Relaxed surfaces of ZnNi3Ir4 (P-6m2)

Miller indices refer to the conventional cell with roughly a = 5.2 Å, c = 4.2 Å. A slab's termination, or an adsorbate's site, needn't be the most stable one. Unless it was free, the lattice is the bulk crystal's, which may come from another functional.

A (0001) slab (12 Ir, 9 Ni and 3 Zn atoms, net moment 14.5 μB), relaxed in r2SCAN with the first 12 atoms held:
24
Lattice="5.3588 0 0 2.68 4.6406 0 0 0 24.8082" pbc="T T F"
Ir 1.353 0.781 5.926
Ir 4.006 0.781 5.927
Ir 2.68 3.079 5.927
Ir 5.359 3.094 6.019
Zn 0 0 7.99
Ni 2.679 0.036 7.997
Ni 1.371 2.302 7.997
Ni 3.988 2.302 7.997
Ir 1.356 0.783 10.105
Ir 4.003 0.783 10.105
Ir 2.68 3.075 10.105
Ir 5.36 3.094 10.105
Zn 0 0 12.192
Ni 4.033 2.328 12.205
Ni 6.686 2.328 12.205
Ni 5.359 4.626 12.205
Ir 1.338 0.772 14.315
Ir 4.021 0.772 14.315
Ir 2.68 3.096 14.315
Ir 5.359 3.094 14.289
Ni 4.036 2.33 16.342
Ni 6.682 2.33 16.342
Ni 5.36 4.621 16.342
Zn 0 0 16.524

A (0001) slab with H2O added as an adsorbate (2 H, 36 Ir, 27 Ni, 1 O and 9 Zn atoms, net moment 43.9 μB), relaxed in r2SCAN with the first 36 atoms held:
75
Lattice="0.0011 9.2811 0 -8.0377 4.6406 0 0 0 24.8082" pbc="T T F"
Ir -1.353 0.781 5.927
Ir -2.679 3.079 5.927
Ir -6.685 5.422 5.926
Ir -4.032 5.421 5.927
Ir -1.326 5.422 5.926
Ir -5.358 7.719 5.927
Ir 0.001 7.719 5.927
Ir -6.711 10.062 5.927
Ir -4.005 10.062 5.926
Ir -5.359 3.094 6.019
Ir 0 3.094 6.019
Ir -2.679 7.734 6.019
Zn 0 0 7.99
Ni -3.987 2.302 7.997
Ni -1.371 2.302 7.997
Zn -2.679 4.641 7.99
Ni -5.358 4.677 7.997
Ni 0 4.677 7.997
Ni -6.666 6.943 7.997
Ni -4.05 6.943 7.997
Ni -1.307 6.943 7.997
Zn -5.358 9.281 7.99
Ni -2.678 9.318 7.997
Ni -6.729 11.583 7.997
Ir -1.356 0.783 10.105
Ir -5.358 3.094 10.105
Ir -2.679 3.075 10.105
Ir 0.001 3.094 10.105
Ir -6.682 5.423 10.105
Ir -4.035 5.423 10.105
Ir -1.323 5.423 10.105
Ir -5.358 7.716 10.105
Ir -2.678 7.734 10.105
Ir 0.001 7.716 10.105
Ir -6.714 10.064 10.105
Ir -4.002 10.064 10.105
Ni -1.335 2.333 12.196
Zn -8.023 4.647 12.194
Ni -5.355 4.629 12.218
Zn -2.695 4.646 12.196
Ni -6.703 6.957 12.207
Ni -4.011 6.955 12.208
Ni -1.348 6.975 12.196
Ni -8.036 9.263 12.198
Zn -5.355 9.271 12.182
Ni -2.681 9.26 12.199
Ni -6.669 11.615 12.207
Ni -4.043 11.612 12.207
Ir -1.339 0.777 14.291
Ir -5.357 3.105 14.323
Ir -2.68 3.099 14.312
Ir -0.005 3.091 14.268
Ir -1.34 5.417 14.291
Ir -5.357 7.739 14.318
Ir -2.674 7.73 14.276
Ir -6.685 10.049 14.294
Ir -4.03 10.049 14.301
Ir -8.035 12.381 14.31
Ir -6.691 5.409 14.352
Ir -4.024 5.41 14.361
Ni -1.325 2.326 16.336
Ni -6.756 7.025 16.325
Ni -3.965 7.031 16.342
Ni -1.347 6.964 16.337
Ni -8.033 9.267 16.324
Ni -2.682 9.271 16.325
Ni -6.737 11.55 16.316
Ni -3.984 11.553 16.329
Ni -5.353 4.6 16.441
Zn -2.614 4.637 16.502
Zn -5.364 9.285 16.54
Zn -0.06 9.283 16.496
O -5.355 4.602 18.518
H -5.684 3.724 18.762
H -6.045 5.224 18.786

A (0001) slab with NH3 added as an adsorbate (3 H, 36 Ir, 1 N, 27 Ni and 9 Zn atoms, net moment 43.7 μB), relaxed in r2SCAN with the first 36 atoms held:
76
Lattice="0.0011 9.2811 0 -8.0377 4.6406 0 0 0 24.8082" pbc="T T F"
Ir -1.353 0.781 5.927
Ir -2.679 3.079 5.927
Ir -6.685 5.422 5.926
Ir -4.032 5.421 5.927
Ir -1.326 5.422 5.926
Ir -5.358 7.719 5.927
Ir 0.001 7.719 5.927
Ir -6.711 10.062 5.927
Ir -4.005 10.062 5.926
Ir -5.359 3.094 6.019
Ir 0 3.094 6.019
Ir -2.679 7.734 6.019
Zn 0 0 7.99
Ni -3.987 2.302 7.997
Ni -1.371 2.302 7.997
Zn -2.679 4.641 7.99
Ni -5.358 4.677 7.997
Ni 0 4.677 7.997
Ni -6.666 6.943 7.997
Ni -4.05 6.943 7.997
Ni -1.307 6.943 7.997
Zn -5.358 9.281 7.99
Ni -2.678 9.318 7.997
Ni -6.729 11.583 7.997
Ir -1.356 0.783 10.105
Ir -5.358 3.094 10.105
Ir -2.679 3.075 10.105
Ir 0.001 3.094 10.105
Ir -6.682 5.423 10.105
Ir -4.035 5.423 10.105
Ir -1.323 5.423 10.105
Ir -5.358 7.716 10.105
Ir -2.678 7.734 10.105
Ir 0.001 7.716 10.105
Ir -6.714 10.064 10.105
Ir -4.002 10.064 10.105
Zn -0.015 0.011 12.195
Ni -4.015 2.327 12.208
Ni -1.327 2.327 12.221
Ni -5.369 4.628 12.194
Zn -2.677 4.622 12.196
Ni -6.723 6.98 12.208
Ni -4.003 6.973 12.197
Ni -1.355 6.958 12.194
Ni -8.033 9.25 12.208
Zn -5.349 9.287 12.182
Ni -2.67 9.281 12.207
Ni -6.679 11.608 12.198
Ir -5.357 3.101 14.268
Ir -0.013 3.086 14.335
Ir -6.704 5.412 14.31
Ir -4.022 5.412 14.286
Ir -1.344 5.41 14.309
Ir -5.361 7.749 14.299
Ir -2.672 7.732 14.268
Ir -0.003 7.733 14.286
Ir -6.686 10.045 14.299
Ir -4.021 10.053 14.315
Ir -1.339 0.785 14.363
Ir -2.669 3.089 14.363
Ni -5.354 4.63 16.335
Ni -6.622 6.944 16.32
Ni -4.01 6.972 16.323
Ni -1.347 6.97 16.335
Ni -2.713 9.188 16.329
Ni -8.014 9.356 16.32
Ni -6.684 11.604 16.323
Ni -4.116 11.618 16.329
Ni -1.305 2.339 16.473
Zn -2.713 4.706 16.492
Zn -5.357 9.282 16.543
Zn -7.998 13.861 16.493
N -1.33 2.328 18.486
H -1.338 1.38 18.849
H -2.15 2.807 18.846
H -0.507 2.797 18.852
